Relaxed surfaces of WMo3N4 (P63mc)

Miller indices refer to the conventional cell with roughly a = 5.7 Å, c = 5.7 Å. A slab's termination, or an adsorbate's site, needn't be the most stable one. Unless it was free, the lattice is the bulk crystal's, which may come from another functional.

A (10-10) slab (18 Mo, 24 N and 6 W atoms), relaxed in PBEsol with the first 16 atoms held:
48
Lattice="5.6781 0 0 0 5.6472 0 0 0 28.6831" pbc="T T F"
N 1.438 2.888 12.287
N 4.241 2.888 12.287
Mo 0 1.451 13.007
W 2.839 1.419 13.097
W 2.839 4.243 13.097
Mo 0 4.275 13.186
N 1.438 0.065 13.906
N 4.241 0.065 13.906
N 0 2.757 14.736
N 2.839 2.888 14.715
Mo 1.342 4.275 15.51
Mo 4.336 4.275 15.51
Mo 1.497 1.451 15.6
Mo 4.181 1.451 15.6
N 0 0.065 16.396
N 2.839 5.58 16.375
N 1.4 2.815 7.572
N 4.278 2.815 7.572
N 1.398 0.001 7.686
N 4.28 0.001 7.686
Mo 2.839 1.418 8.23
W 0 4.224 8.221
W 0 1.415 8.264
Mo 2.839 4.243 8.262
N 0 2.815 9.826
N 2.839 2.856 9.832
Mo 1.365 4.275 10.636
Mo 4.314 4.275 10.636
Mo 1.47 1.445 10.68
Mo 4.208 1.445 10.68
N 0 0.021 11.449
N 2.839 5.644 11.464
N 1.404 2.875 17.2
N 4.274 2.875 17.2
W 0 1.442 18.038
Mo 2.839 1.448 18.009
W 0 4.244 18.036
Mo 2.839 4.248 18.082
N 1.404 0.03 18.766
N 4.274 0.03 18.766
N 0 2.869 19.737
N 2.839 2.834 19.942
Mo 1.429 4.336 20.339
Mo 4.249 4.336 20.339
Mo 1.366 1.361 20.357
Mo 4.312 1.361 20.357
N 0 0.013 21.118
N 2.839 0.035 21.098

A (30-31) slab (42 Mo, 56 N and 14 W atoms), relaxed in PBEsol with the first 44 atoms held:
112
Lattice="5.6781 0 0 2.8391 17.6407 0 0 0 26.5123" pbc="T T F"
Mo 2.839 12.266 11.228
Mo 1.497 3.433 11.271
Mo 4.181 3.433 11.271
W 5.678 12.209 11.305
N 2.839 7.614 11.678
N 5.678 7.746 11.695
N 4.277 10.683 11.705
N 7.08 10.683 11.705
Mo 1.342 6.119 12.145
Mo 4.336 6.119 12.145
W 5.678 14.921 12.093
Mo 2.839 14.927 12.188
N 1.438 1.629 12.512
N 4.241 1.629 12.512
N 5.678 4.445 12.465
N 2.839 4.566 12.522
Mo 5.678 0.048 12.803
Mo 1.497 8.856 12.846
Mo 4.181 8.856 12.846
W 5.678 17.633 12.88
N 2.839 13.037 13.253
N 5.678 13.17 13.269
N 4.277 16.107 13.279
N 7.08 16.107 13.279
W 2.839 2.704 13.667
Mo 4.336 11.543 13.719
Mo 7.02 11.543 13.719
Mo 5.678 2.71 13.762
N 5.678 9.869 14.04
N 1.438 7.052 14.086
N 4.241 7.052 14.086
N 2.839 9.989 14.096
Mo 5.678 5.472 14.377
Mo 4.181 14.279 14.42
Mo 7.175 14.279 14.42
W 2.839 5.415 14.454
N 5.678 0.82 14.827
N 2.839 0.952 14.843
N 1.438 3.889 14.853
N 4.241 3.889 14.853
W 2.839 8.127 15.241
Mo 5.678 8.133 15.336
Mo 4.336 16.966 15.293
Mo 7.02 16.966 15.293
N 1.396 0.08 7.344
N 4.282 0.08 7.344
W 2.839 16.267 7.567
Mo 5.678 16.274 7.576
N 1.392 2.86 7.949
N 4.286 2.86 7.949
Mo 2.839 1.334 8.211
W 5.678 1.338 8.239
N 2.839 14.498 8.572
N 5.678 14.486 8.581
N 1.392 5.576 8.83
N 4.286 5.576 8.83
Mo 2.839 4.071 8.958
W 5.678 4.051 8.985
Mo 4.27 12.853 9.145
Mo 7.086 12.853 9.145
N 2.839 11.368 9.345
N 5.678 11.322 9.383
N 1.397 8.322 9.475
N 4.281 8.322 9.475
Mo 2.839 6.805 9.761
W 5.678 6.792 9.763
Mo 4.254 15.599 9.752
Mo 7.102 15.599 9.752
N 2.839 2.257 10.102
N 5.678 2.293 10.154
W 5.678 9.531 10.433
Mo 2.839 9.525 10.517
Mo 1.431 0.684 10.572
Mo 4.247 0.684 10.572
N 2.839 16.735 10.905
N 5.678 16.748 10.93
N 4.273 13.838 10.954
N 7.083 13.838 10.954
N 5.678 15.31 15.609
N 2.839 15.411 15.641
N 4.245 12.493 15.672
N 7.112 12.493 15.672
Mo 1.334 2.01 16.096
Mo 4.344 2.01 16.096
W 2.839 10.884 16.055
Mo 5.678 10.917 16.062
N 4.239 9.315 16.386
N 7.117 9.315 16.386
N 2.839 6.341 16.512
N 5.678 6.231 16.634
Mo 1.527 4.68 16.724
Mo 4.152 4.68 16.724
W 2.839 13.618 16.849
Mo 5.678 13.628 16.887
N 2.839 3.144 17.051
N 5.678 3.253 17.085
N 1.399 0.228 17.208
N 4.279 0.228 17.208
W 2.839 16.379 17.406
Mo 5.678 16.385 17.415
Mo 1.376 7.57 17.497
Mo 4.302 7.57 17.497
N 4.234 14.834 18.009
N 7.123 14.834 18.009
N 2.839 11.832 18.138
N 5.678 11.783 18.206
Mo 4.194 10.143 18.276
Mo 7.162 10.143 18.276
N 2.839 8.636 18.618
N 5.678 8.687 18.607
Mo 4.274 13.084 18.975
Mo 7.082 13.084 18.975

A (20-21) slab (30 Mo, 40 N and 10 W atoms), relaxed in PBEsol with the first 26 atoms held:
80
Lattice="5.6781 0 0 2.8391 12.3184 0 0 0 25.9834" pbc="T T F"
N 2.839 10.948 10.91
N 1.401 4.914 10.953
N 4.277 4.914 10.953
N 5.678 11.061 10.981
Mo 1.497 2.956 11.85
Mo 4.181 2.956 11.85
W 5.678 9.068 11.879
Mo 2.839 9.062 11.974
N 2.839 7.051 12.788
N 5.678 7.18 12.822
N 1.438 1.008 12.851
N 4.241 1.008 12.851
Mo 2.839 11.722 12.937
W 5.678 11.656 13.006
Mo 1.342 5.509 13.06
Mo 4.336 5.509 13.06
N 5.678 3.808 13.164
N 2.839 3.92 13.236
N 4.277 10.092 13.207
N 7.08 10.092 13.207
W 2.839 1.927 14.133
Mo 4.181 8.134 14.105
Mo 7.175 8.134 14.105
Mo 5.678 1.921 14.228
N 2.839 12.229 15.043
N 2.839 0.039 15.076
N 1.397 0.152 7.516
N 4.281 0.152 7.516
W 2.839 10.998 7.59
Mo 5.678 11.004 7.579
N 5.678 9.069 8.302
N 1.392 2.835 8.45
N 4.286 2.835 8.45
N 2.839 9.122 8.362
Mo 2.839 1.305 8.532
W 5.678 1.281 8.559
N 5.678 5.823 8.724
N 2.839 5.891 8.694
Mo 4.276 7.384 8.689
Mo 7.08 7.384 8.689
Mo 2.839 3.897 9.637
W 5.678 3.909 9.553
Mo 4.3 10.032 9.652
Mo 7.056 10.032 9.652
N 2.839 1.875 10.554
N 5.678 1.952 10.593
N 4.271 8.125 10.608
N 7.085 8.125 10.608
Mo 2.839 6.505 10.688
W 5.678 6.468 10.716
Mo 1.39 0.321 10.812
Mo 4.287 0.321 10.812
N 1.434 6.196 15.113
N 4.244 6.196 15.113
W 2.839 4.533 15.298
Mo 5.678 4.562 15.298
Mo 4.305 10.701 15.302
Mo 7.051 10.701 15.301
N 1.437 2.933 15.43
N 4.241 2.933 15.43
N 5.678 9.011 15.407
N 2.839 9.09 15.46
Mo 1.342 0.941 16.433
Mo 4.336 0.94 16.434
W 2.839 7.153 16.423
Mo 5.678 7.165 16.451
W 2.839 9.826 17.332
Mo 5.678 9.839 17.323
N 4.238 11.331 17.321
N 7.118 11.331 17.322
Mo 1.505 3.495 17.408
Mo 4.173 3.494 17.408
N 5.678 5.149 17.509
N 2.839 5.211 17.458
N 2.839 1.949 17.559
N 5.678 2.041 17.58
N 4.235 8.216 17.732
N 7.121 8.216 17.732
Mo 4.281 6.346 18.45
Mo 7.076 6.346 18.451

A (10-11) slab (18 Mo, 24 N and 6 W atoms), relaxed in PBEsol with the first 16 atoms held:
48
Lattice="5.6781 0 0 2.8391 7.4881 0 0 0 24.7236" pbc="T T F"
N 2.839 5.285 11.078
N 5.678 5.37 11.181
W 5.678 3.2 11.436
Mo 2.839 3.165 11.525
Mo 4.181 6.939 11.491
Mo 7.175 6.939 11.491
N 2.839 1.003 11.697
N 5.678 1.116 11.767
N 4.277 3.776 13.011
N 7.08 3.776 13.011
Mo 2.839 5.412 13.244
Mo 1.497 1.639 13.278
Mo 4.181 1.639 13.278
W 5.678 5.329 13.29
N 4.277 6.969 13.645
N 7.08 6.969 13.645
N 2.839 1.18 7.441
N 5.678 1.127 7.469
W 2.839 6.44 7.836
Mo 5.678 6.46 7.838
Mo 1.412 2.615 7.87
Mo 4.266 2.615 7.87
N 5.678 4.344 7.937
N 2.839 4.384 7.948
N 4.235 7.006 9.291
N 7.121 7.006 9.291
Mo 2.839 1.17 9.529
Mo 4.292 4.893 9.5
Mo 7.064 4.893 9.5
W 5.678 1.134 9.55
N 1.402 2.733 9.931
N 4.276 2.733 9.931
N 5.678 2.06 14.802
N 2.839 2.096 14.877
Mo 4.295 3.672 15.209
Mo 7.061 3.672 15.209
W 5.678 7.422 15.24
Mo 2.839 7.411 15.29
N 2.839 5.301 15.453
N 5.678 5.328 15.462
N 1.446 0.489 16.795
N 4.232 0.489 16.795
W 2.839 2.208 16.888
Mo 5.678 2.219 16.87
Mo 4.238 5.848 16.909
Mo 7.118 5.848 16.909
N 1.434 3.647 17.312
N 4.244 3.647 17.312
